Relaxed crystal structures

Ca3Al4O9 (Cmm2), relaxed in HSE06:
{"group": "Cmm2", "cell": {"a": 14.025, "b": 16.452, "c": 5.227}, "sites": [["Ca", "2a", 0, 0, 0], ["Ca", "4d", 0.2402, 0, 0.0492], ["Ca", "4e", 0, 0.4023, 0.0942], ["Ca", "8f", 0.1306, 0.2095, 0.0367], ["Al", "4d", 0.388, 0, 0.6142], ["Al", "4e", 0, 0.2606, 0.5313], ["Al", "8f", 0.1086, 0.0937, 0.5143], ["Al", "8f", 0.201, 0.3343, 0.5631], ["O", "2b", 0, 0.5, 0.763], ["O", "4c", 0.25, 0.25, 0.7468], ["O", "4d", 0.1007, 0, 0.3619], ["O", "4d", 0.3907, 0, 0.2822], ["O", "4e", 0, 0.1528, 0.4236], ["O", "4e", 0, 0.2707, 0.8596], ["O", "8f", 0.1009, 0.3018, 0.3818], ["O", "8f", 0.1144, 0.0902, 0.8413], ["O", "8f", 0.1688, 0.4151, 0.7593], ["O", "8f", 0.2057, 0.1391, 0.3559]]}

Zn3Al4O9 (C2/c), relaxed in HSE06:
{"group": "C2/c", "cell": {"a": 8.582, "b": 4.942, "c": 13.941, "beta": 89.81}, "sites": [["Zn", "4a", 0, 0, 0.5], ["Zn", "8f", 0.1792, 0.4922, 0.5045], ["Al", "8f", 0.003, 0.6548, 0.3383], ["Al", "8f", 0.3338, 0.6624, 0.3155], ["O", "4e", 0, 0.9655, 0.25], ["O", "8f", 0.1553, 0.5045, 0.2499], ["O", "8f", -0.0223, 0.3381, 0.4058], ["O", "8f", 0.1706, 0.784, 0.4055], ["O", "8f", 0.8516, 0.8446, 0.4093]]}

Mg3Ga4O9 (C2/m), relaxed in HSE06:
{"group": "C2/m", "cell": {"a": 37.452, "b": 3.003, "c": 5.809, "beta": 94.43}, "sites": [["Mg", "2a", 0, 0, 0], ["Mg", "2c", 0, 0, 0.5], ["Mg", "4i", 0.2209, 0, 0.1204], ["Mg", "4i", 0.2212, 0, 0.5969], ["Ga", "4i", 0.0587, 0.5, 0.2793], ["Ga", "4i", 0.0835, 0, 0.7916], ["Ga", "4i", 0.1391, 0, 0.3198], ["Ga", "4i", 0.1637, 0.5, 0.8322], ["O", "4i", 0.0064, 0.5, 0.2532], ["O", "4i", 0.0565, 0, 0.0457], ["O", "4i", 0.0565, 0, 0.5107], ["O", "4i", 0.1114, 0.5, 0.8051], ["O", "4i", 0.1111, 0.5, 0.3058], ["O", "4i", 0.1653, 0, 0.0609], ["O", "4i", 0.1656, 0, 0.6038], ["O", "4i", 0.2178, 0.5, 0.8611], ["O", "4i", 0.2244, 0.5, 0.3556]]}

Zn3Al4O9 (R3m), relaxed in HSE06:
{"group": "R3m", "cell": {"a": 3.068, "c": 58.808}, "sites": [["Zn", "3a", 0, 0, 0.3817], ["Zn", "3a", 0, 0, 0.4733], ["Zn", "3a", 0, 0, 0.9051], ["Al", "3a", 0, 0, -0.0009], ["Al", "3a", 0, 0, 0.0941], ["Al", "3a", 0, 0, 0.1891], ["Al", "3a", 0, 0, 0.6175], ["O", "3a", 0, 0, 0.3483], ["O", "3a", 0, 0, 0.0616], ["O", "3a", 0, 0, 0.4277], ["O", "3a", 0, 0, 0.127], ["O", "3a", 0, 0, 0.507], ["O", "3a", 0, 0, 0.8716], ["O", "3a", 0, 0, 0.585], ["O", "3a", 0, 0, 0.9511], ["O", "3a", 0, 0, 0.6503]]}

Zn3B4O9 (Cmm2), relaxed in HSE06:
{"group": "Cmm2", "cell": {"a": 11.976, "b": 14.141, "c": 4.558}, "sites": [["Zn", "2a", 0, 0, 0], ["Zn", "4d", 0.2417, 0, 0.0417], ["Zn", "4e", 0, 0.4022, 0.0846], ["Zn", "8f", 0.1319, 0.2103, 0.0362], ["B", "4d", 0.388, 0, 0.5974], ["B", "4e", 0, 0.2611, 0.5348], ["B", "8f", 0.1111, 0.0923, 0.5238], ["B", "8f", 0.2007, 0.3351, 0.5601], ["O", "2b", 0, 0.5, 0.731], ["O", "4c", 0.25, 0.25, 0.7439], ["O", "4d", 0.1037, 0, 0.3811], ["O", "4d", 0.3875, 0, 0.2842], ["O", "4e", 0, 0.1514, 0.4384], ["O", "4e", 0, 0.2735, 0.844], ["O", "8f", 0.1009, 0.3009, 0.3903], ["O", "8f", 0.1164, 0.0898, 0.8302], ["O", "8f", 0.1667, 0.4143, 0.7373], ["O", "8f", 0.2069, 0.1384, 0.3704]]}

Cd3B4O9 (Cmm2), relaxed in HSE06:
{"group": "Cmm2", "cell": {"a": 12.328, "b": 14.507, "c": 4.932}, "sites": [["Cd", "2a", 0, 0, 0], ["Cd", "4d", 0.2447, 0, 0.0395], ["Cd", "4e", 0, 0.3986, 0.0738], ["Cd", "8f", 0.1358, 0.2121, 0.0346], ["B", "4d", 0.3909, 0, 0.5853], ["B", "4e", 0, 0.2584, 0.5267], ["B", "8f", 0.1149, 0.0904, 0.5183], ["B", "8f", 0.1989, 0.3356, 0.5491], ["O", "2b", 0, 0.5, 0.7069], ["O", "4c", 0.25, 0.25, 0.704], ["O", "4d", 0.1031, 0, 0.3882], ["O", "4d", 0.3889, 0, 0.298], ["O", "4e", 0, 0.1519, 0.4328], ["O", "4e", 0, 0.2712, 0.8095], ["O", "8f", 0.1003, 0.3001, 0.3952], ["O", "8f", 0.1195, 0.0899, 0.7979], ["O", "8f", 0.1629, 0.4131, 0.7146], ["O", "8f", 0.2101, 0.1341, 0.3757]]}

Pb3Al4O9 (Cmm2), relaxed in HSE06:
{"group": "Cmm2", "cell": {"a": 14.445, "b": 16.789, "c": 5.678}, "sites": [["Pb", "2a", 0, 0, 0], ["Pb", "4d", 0.2416, 0, 0.0126], ["Pb", "4e", 0, 0.4022, 0.1365], ["Pb", "8f", 0.1374, 0.2115, 0.0093], ["Al", "4d", 0.3913, 0, 0.6156], ["Al", "4e", 0, 0.2565, 0.5334], ["Al", "8f", 0.1079, 0.0941, 0.5101], ["Al", "8f", 0.2018, 0.3361, 0.5479], ["O", "2b", 0, 0.5, 0.7558], ["O", "4c", 0.25, 0.25, 0.6983], ["O", "4d", 0.0952, 0, 0.3908], ["O", "4d", 0.401, 0, 0.3045], ["O", "4e", 0, 0.1505, 0.4406], ["O", "4e", 0, 0.2522, 0.84], ["O", "8f", 0.0973, 0.3045, 0.4162], ["O", "8f", 0.1185, 0.0928, 0.8198], ["O", "8f", 0.1716, 0.4174, 0.7306], ["O", "8f", 0.2048, 0.1352, 0.369]]}
